Relaxed point defects in Cd3BeSe4 (P-43m)

Each is one defect in a periodic cell, named by the atoms that it adds and removes. Nearby atoms may have rearranged, and its site needn't be the most stable one. Unless it was free, the lattice is the bulk crystal's, which may come from another functional.

Li in place of one Cd atom (Be6Cd17LiSe24, charge +1), loosely relaxed in HSE06:
48
Lattice="-5.8545 -5.8545 5.8545 -5.8545 5.8545 5.8545 -5.8545 0 -11.709" pbc="T T T"
Cd -8.817 0.042 -8.731
Se -7.171 1.334 -7.17
Be -5.804 0.094 -5.919
Cd -8.861 2.815 -5.851
Cd -8.735 -2.674 -5.828
Se -6.929 -1.267 -4.607
Se -4.528 1.414 -4.597
Se -13.002 -1.334 -4.514
Se -10.458 1.253 -4.488
Se -10.035 -3.74 -3.767
Cd -8.637 -0.034 -3.094
Cd -2.992 0.033 -2.99
Li -12.206 -2.913 -2.893
Cd -11.687 2.925 -2.896
Se -10.011 -2.075 -2.091
Se -10.38 4.596 -1.361
Se -4.526 -1.277 -1.298
Se -7.214 1.289 -1.337
Se -13.141 1.382 -1.261
Cd -8.606 -3.04 -0.054
Cd -8.802 2.959 -0.053
Be -5.874 0.004 -0.018
Be -12.149 0.385 0.379
Se -13.122 -1.301 1.315
Se -7.197 -1.299 1.281
Se -1.351 -1.327 1.339
Se -10.393 1.268 1.266
Se -4.565 1.289 1.3
Se -7.191 4.535 1.318
Cd -11.721 -2.913 2.941
Cd -5.855 -2.929 2.885
Cd -11.623 2.939 2.939
Cd -5.894 2.885 2.894
Cd -8.81 -0.054 2.968
Cd -14.518 0.063 3.063
Se -7.186 -4.563 4.517
Se -4.62 -1.295 4.543
Se -7.199 1.312 4.545
Se -10.381 -1.378 4.578
Se -12.792 1.25 4.579
Se -4.57 4.507 4.55
Be -6.262 5.462 5.49
Cd -8.751 -2.948 5.923
Be -11.636 -0.072 5.907
Be -5.943 -0.016 5.876
Cd -8.825 2.898 5.862
Se -10.388 1.279 7.201
Cd -8.777 -0.05 8.764

Li in place of one Cd atom (Be6Cd17LiSe24, atomic moments summing to 0.7 μB), loosely relaxed in HSE06:
48
Lattice="-5.8545 -5.8545 5.8545 -5.8545 5.8545 5.8545 -5.8545 0 -11.709" pbc="T T T"
Cd -8.714 0.035 -8.766
Se -7.056 1.354 -7.221
Be -11.677 -0.012 -5.853
Be -5.909 0.017 -5.854
Cd -8.721 2.901 -5.903
Cd -8.84 -2.97 -5.847
Se -10.371 1.321 -4.569
Se -10.541 -4.489 -4.526
Se -12.878 -1.379 -4.539
Se -7.206 -1.314 -4.549
Se -4.583 1.312 -4.537
Cd -14.545 -0.07 -2.952
Cd -11.701 2.93 -2.951
Cd -5.897 -2.925 -2.921
Cd -8.848 -0.044 -2.893
Cd -2.964 0.004 -2.931
Cd -5.888 2.944 -2.918
Li -11.721 -2.869 -2.83
Se -16.236 -1.288 -1.302
Se -10.501 -1.328 -1.319
Se -4.575 -1.314 -1.3
Se -13.008 1.315 -1.306
Se -7.181 1.294 -1.306
Se -10.426 4.557 -1.296
Cd -8.846 -2.9 -0.02
Be -11.683 0.014 0.002
Be -5.869 0.005 0.013
Cd -8.783 2.93 -0.002
Se -13.045 -1.261 1.319
Se -7.168 -1.321 1.305
Se -10.409 1.324 1.328
Se -4.528 1.309 1.301
Se -7.163 4.552 1.317
Cd -5.827 -2.939 2.915
Cd -14.723 0.049 2.909
Cd -8.779 -0.004 2.929
Cd -5.839 2.918 2.918
Se -7.169 -4.557 4.518
Se -4.52 -1.293 4.514
Se -10.398 -1.313 4.558
Se -13.048 1.301 4.562
Se -7.143 1.299 4.556
Cd -8.795 2.911 5.846
Be -5.865 -5.826 5.858
Cd -8.733 -2.911 5.867
Be -11.71 -0.007 5.855
Se -7.17 4.538 7.132
Se -10.371 1.261 7.166
